Relaxed structures: P42/nmc ZrO2(101) on Cmc21 Ag2GeS3(100)

2 cells of ZrO2(101) on 1 of Ag2GeS3(100), with [10-1] along [001]; the film is strained by +1.7% and −2.7% in the plane and +1.2% along its normal. The learned potential PET-MAD placed the film on the substrate, for up to three pairs of terminations. DFT then relaxed up to 6 Å on each side of the interface, with the rest of the substrate held and the rest of the film rigid, and the same atoms of each slab alone.

The strained slab of P42/nmc ZrO2(101) alone (56 O and 28 Zr atoms), relaxed in r2SCAN+rVV10:
84
Lattice="6.4303 0 0 0 6.995 0 0 0 33.6" pbc="T T F"
O 5.753 0.115 7.043
O 5.753 3.612 7.043
O 2.962 1.862 7.151
O 2.962 5.36 7.151
Zr 3.807 0.114 7.841
Zr 3.807 3.611 7.841
Zr 0.428 1.86 7.97
Zr 0.428 5.358 7.97
O 1.446 0.113 8.494
O 1.446 3.61 8.494
O 5.022 1.863 8.819
O 5.022 5.36 8.819
O 3.541 0.114 9.948
O 3.541 3.612 9.948
O 0.728 1.861 10.192
O 0.728 5.359 10.192
Zr 1.652 0.113 10.795
Zr 1.652 3.61 10.795
Zr 4.785 1.861 10.873
Zr 4.785 5.358 10.873
O 5.686 0.112 11.443
O 5.686 3.609 11.443
O 2.885 1.864 11.727
O 2.885 5.362 11.727
O 1.367 0.118 12.894
O 1.367 3.615 12.894
O 5.049 1.859 13.217
O 5.049 5.357 13.217
Zr 5.929 0.111 13.814
Zr 2.679 1.863 13.802
Zr 5.929 3.608 13.814
Zr 2.679 5.36 13.802
O 3.552 0.116 14.405
O 3.552 3.613 14.405
O 0.809 1.86 14.72
O 0.809 5.357 14.72
O 5.718 0.118 15.887
O 5.718 3.615 15.887
O 2.969 1.859 16.21
O 2.969 5.357 16.21
Zr 3.849 0.111 16.806
Zr 0.6 1.863 16.794
Zr 3.849 3.608 16.806
Zr 0.6 5.36 16.794
O 1.472 0.116 17.398
O 1.472 3.613 17.398
O 5.159 1.86 17.712
O 5.159 5.357 17.712
O 3.639 0.118 18.879
O 3.639 3.615 18.879
O 0.89 1.859 19.202
O 0.89 5.357 19.202
Zr 1.77 0.111 19.799
Zr 4.951 1.863 19.787
Zr 1.77 3.608 19.799
Zr 4.951 5.36 19.787
O 5.823 0.116 20.39
O 5.823 3.613 20.39
O 3.08 1.86 20.705
O 3.08 5.357 20.705
O 1.56 0.112 21.865
O 1.56 3.609 21.865
O 5.201 1.863 22.159
O 5.201 5.36 22.159
Zr 6.1 0.114 22.719
Zr 6.1 3.612 22.719
Zr 2.797 1.861 22.805
Zr 2.797 5.359 22.805
O 3.711 0.113 23.399
O 3.711 3.611 23.399
O 0.918 1.861 23.657
O 0.918 5.359 23.657
O 5.855 0.113 24.769
O 5.855 3.61 24.769
O 3.022 1.86 25.107
O 3.022 5.357 25.107
Zr 4.036 0.11 25.628
Zr 4.036 3.607 25.628
Zr 0.649 1.861 25.764
Zr 0.649 5.358 25.764
O 1.493 0.113 26.453
O 1.493 3.61 26.453
O 5.133 1.863 26.567
O 5.133 5.361 26.567
